Relaxed structures: TiSi2

In TiSi2, one Si atom in 18 was replaced by Li or Ni. All runs used one cell of 27 atoms, in which the atoms and the lattice relaxed.

TiSi2 (P3212), relaxed in HSE03:
{"group": "P3_212", "cell": {"a": 4.703, "c": 6.542}, "sites": [["Si", "3a", 0.1619, 0.3237, "1/3"], ["Si", "3a", 0.3236, 0.1618, 0], ["Ti", "3a", 0.5001, 0.0003, "1/3"]]}

Li substituting for Si in TiSi2 (P3212), 1 in 18, relaxed in r2SCAN:
27
Lattice="2.4274 4.0884 -6.5839 2.4274 -4.0884 -6.5839 -4.6815 0 -6.5213" pbc="T T T"
Si -1.056 -0.665 -15.304
Si 1.259 0.694 -15.306
Ti -1.043 2.081 -15.269
Si 0.021 -1.413 -13.139
Ti 2.399 -0.075 -13.14
Si 0.121 1.288 -13.115
Si 1.231 -0.632 -10.959
Si -1.133 3.514 -10.991
Ti -1.059 -2.016 -10.861
Si -1.048 0.677 -10.924
Si 3.604 0.718 -10.907
Ti 1.255 2.101 -10.919
Ti 1.232 -2.016 -8.828
Si -3.43 0.718 -8.782
Si 1.221 0.677 -8.765
Ti -1.081 2.101 -8.77
Si -1.058 -0.632 -8.73
Si 1.306 3.514 -8.698
Li 2.427 -2.927 -6.584
Si 0.152 -1.413 -6.55
Ti 2.427 0.009 -6.584
Si 0.052 1.288 -6.575
Si 2.427 2.641 -6.584
Ti -2.226 -0.075 -6.549
Si 1.229 -0.665 -4.386
Si -1.086 0.694 -4.383
Ti 1.217 2.081 -4.42

Li substituting for Si in TiSi2 (P3212), 1 in 18, relaxed in PBEsol:
27
Lattice="2.4122 4.0689 -6.564 2.4122 -4.0689 -6.564 -4.6579 0 -6.5037" pbc="T T T"
Si -1.061 -0.662 -15.262
Si 1.259 0.692 -15.263
Ti -1.044 2.067 -15.23
Si 0.022 -1.415 -13.101
Ti 2.385 -0.072 -13.102
Si 0.117 1.291 -13.077
Si -1.118 3.486 -10.95
Si 1.23 -0.637 -10.927
Si -1.056 0.679 -10.892
Si 3.588 0.717 -10.89
Ti 1.247 2.086 -10.89
Ti -1.056 -2.008 -10.833
Ti 1.223 -2.008 -8.799
Si -1.064 -0.637 -8.705
Si -3.421 0.717 -8.742
Si 1.223 0.679 -8.74
Ti -1.08 2.086 -8.742
Si 1.285 3.486 -8.682
Li 2.412 -2.891 -6.564
Ti 2.412 0.009 -6.564
Si 0.05 1.291 -6.555
Si 2.412 2.641 -6.564
Si 0.145 -1.415 -6.531
Ti -2.219 -0.072 -6.53
Si 1.227 -0.662 -4.37
Si -1.092 0.692 -4.369
Ti 1.21 2.067 -4.402

Li substituting for Si in TiSi2 (P3212), 1 in 18, relaxed in HSE06:
27
Lattice="2.4375 4.0807 -6.5555 2.4375 -4.0807 -6.5555 -4.668 0 -6.481" pbc="T T T"
Si -1.036 -0.658 -15.232
Si 1.285 0.702 -15.231
Ti -1.015 2.084 -15.187
Si 0.034 -1.425 -13.083
Ti 2.416 -0.087 -13.083
Si 0.145 1.283 -13.049
Si 1.248 -0.627 -10.909
Si -1.023 0.677 -10.869
Si 3.611 0.736 -10.862
Ti 1.27 2.105 -10.863
Si -1.101 3.51 -10.935
Ti -1.038 -2.008 -10.807
Ti 1.246 -2.008 -8.784
Si -1.041 -0.627 -8.683
Si -3.404 0.736 -8.73
Si 1.23 0.677 -8.723
Ti -1.063 2.105 -8.729
Si 1.309 3.51 -8.657
Li 2.438 -2.956 -6.555
Ti 2.438 -0.006 -6.555
Si 2.438 2.62 -6.555
Si 0.173 -1.425 -6.508
Ti -2.209 -0.087 -6.509
Si 0.062 1.283 -6.543
Si 1.243 -0.658 -4.36
Si -1.078 0.702 -4.361
Ti 1.222 2.084 -4.405

Li substituting for Si in TiSi2 (P3212), 1 in 18, relaxed in HSE03:
27
Lattice="2.4355 4.0842 -6.5631 2.4355 -4.0842 -6.5631 -4.6733 0 -6.4919" pbc="T T T"
Si -1.043 -0.66 -15.252
Si 1.278 0.7 -15.251
Ti -1.024 2.083 -15.209
Si 0.029 -1.424 -13.099
Ti 2.412 -0.084 -13.098
Si 0.138 1.287 -13.067
Si 1.245 -0.63 -10.923
Si -1.031 0.676 -10.884
Si 3.611 0.732 -10.877
Ti 1.266 2.105 -10.878
Si -1.109 3.512 -10.95
Ti -1.044 -2.011 -10.822
Ti 1.242 -2.011 -8.796
Si -1.048 -0.63 -8.695
Si -3.414 0.732 -8.741
Si 1.228 0.676 -8.734
Ti -1.068 2.105 -8.74
Si 1.306 3.512 -8.668
Li 2.435 -2.946 -6.563
Ti 2.435 -0.001 -6.563
Si 0.059 1.287 -6.551
Si 2.435 2.629 -6.563
Si 0.168 -1.424 -6.519
Ti -2.215 -0.084 -6.52
Si 1.241 -0.66 -4.366
Si -1.081 0.7 -4.367
Ti 1.222 2.083 -4.409

Ni substituting for Si in TiSi2 (P3212), 1 in 18, relaxed in r2SCAN:
27
Lattice="2.3608 4.0724 -6.5684 2.3608 -4.0724 -6.5684 -4.6928 0 -6.558" pbc="T T T"
Si -1.124 -0.639 -15.342
Si 1.159 0.668 -15.307
Ti -1.147 2.053 -15.306
Si -0.064 -1.398 -13.175
Ti 2.37 -0.007 -13.133
Si 0.021 1.305 -13.126
Si 1.142 -0.655 -10.964
Si 3.591 0.702 -10.969
Si -1.209 3.443 -10.951
Ti -1.158 -2.028 -10.916
Si -1.135 0.65 -10.938
Ti 1.168 2.047 -10.927
Ti 1.187 -2.028 -8.779
Si 1.164 0.65 -8.757
Ti -1.139 2.047 -8.768
Si -1.113 -0.655 -8.731
Si -3.562 0.702 -8.726
Si 1.238 3.443 -8.743
Ni 2.361 -2.808 -6.568
Ti -2.341 -0.007 -6.561
Ti 2.361 -0.032 -6.568
Si 0.008 1.305 -6.569
Si 2.361 2.772 -6.568
Si 0.093 -1.398 -6.519
Si 1.153 -0.639 -4.353
Si -1.13 0.668 -4.388
Ti 1.176 2.053 -4.389

Ni substituting for Si in TiSi2 (P3212), 1 in 18, relaxed in PBEsol:
27
Lattice="2.3494 4.0532 -6.5491 2.3494 -4.0532 -6.5491 -4.6698 0 -6.5386" pbc="T T T"
Si -1.122 -0.634 -15.3
Si 1.162 0.671 -15.262
Ti -1.14 2.044 -15.262
Si -0.057 -1.396 -13.134
Ti 2.366 -0.004 -13.096
Si 0.022 1.305 -13.088
Ti -1.153 -2.018 -10.886
Si 1.144 -0.655 -10.932
Si -1.138 0.654 -10.907
Si 3.566 0.706 -10.94
Ti 1.163 2.037 -10.896
Si -1.19 3.416 -10.915
Ti 1.182 -2.018 -8.751
Si -1.115 -0.655 -8.705
Si -3.537 0.706 -8.697
Si 1.167 0.654 -8.73
Ti -1.134 2.037 -8.741
Si 1.219 3.416 -8.722
Ni 2.349 -2.786 -6.549
Si 0.086 -1.396 -6.503
Ti -2.337 -0.004 -6.541
Ti 2.349 -0.045 -6.549
Si 0.007 1.305 -6.549
Si 2.349 2.739 -6.549
Si -1.133 0.671 -4.374
Ti 1.169 2.044 -4.375
Si 1.151 -0.634 -4.337

Ni substituting for Si in TiSi2 (P3212), 1 in 18, relaxed in HSE06:
27
Lattice="2.3668 4.0641 -6.5461 2.3668 -4.0641 -6.5461 -4.6808 0 -6.527" pbc="T T T"
Si -1.107 -0.634 -15.284
Si 1.175 0.673 -15.246
Ti -1.124 2.056 -15.24
Si -0.044 -1.405 -13.13
Ti 2.385 -0.011 -13.082
Si 0.038 1.3 -13.073
Ti -1.141 -2.018 -10.869
Si 1.155 -0.652 -10.925
Si -1.124 0.651 -10.897
Si 3.589 0.716 -10.921
Ti 1.172 2.053 -10.88
Si -1.192 3.445 -10.915
Ti 1.194 -2.018 -8.75
Si -1.103 -0.652 -8.695
Si -3.536 0.716 -8.698
Si 1.177 0.651 -8.723
Ti -1.119 2.053 -8.74
Si 1.245 3.445 -8.704
Ni 2.367 -2.826 -6.546
Si 0.097 -1.405 -6.489
Ti 2.367 -0.059 -6.546
Ti -2.332 -0.011 -6.537
Si 0.015 1.3 -6.547
Si 2.367 2.728 -6.546
Si -1.122 0.673 -4.374
Ti 1.177 2.056 -4.379
Si 1.159 -0.634 -4.335

Ni substituting for Si in TiSi2 (P3212), 1 in 18, relaxed in HSE03:
27
Lattice="2.3664 4.0685 -6.5518 2.3664 -4.0685 -6.5518 -4.6869 0 -6.5353" pbc="T T T"
Si -1.114 -0.635 -15.3
Si 1.171 0.672 -15.261
Ti -1.132 2.056 -15.257
Si -0.054 -1.407 -13.143
Ti 2.379 -0.012 -13.096
Si 0.033 1.303 -13.086
Ti -1.146 -2.022 -10.88
Si 1.152 -0.653 -10.936
Si -1.129 0.652 -10.907
Si 3.589 0.714 -10.936
Ti 1.171 2.053 -10.892
Si -1.195 3.445 -10.924
Ti 1.192 -2.022 -8.759
Si -1.107 -0.653 -8.703
Si -3.544 0.714 -8.703
Si 1.174 0.652 -8.732
Ti -1.126 2.053 -8.747
Si 1.241 3.445 -8.715
Ni 2.366 -2.824 -6.552
Ti 2.366 -0.048 -6.552
Si 0.013 1.303 -6.552
Si 2.366 2.747 -6.552
Si 0.1 -1.407 -6.496
Ti -2.333 -0.012 -6.543
Si -1.125 0.672 -4.378
Ti 1.177 2.056 -4.382
Si 1.16 -0.635 -4.339
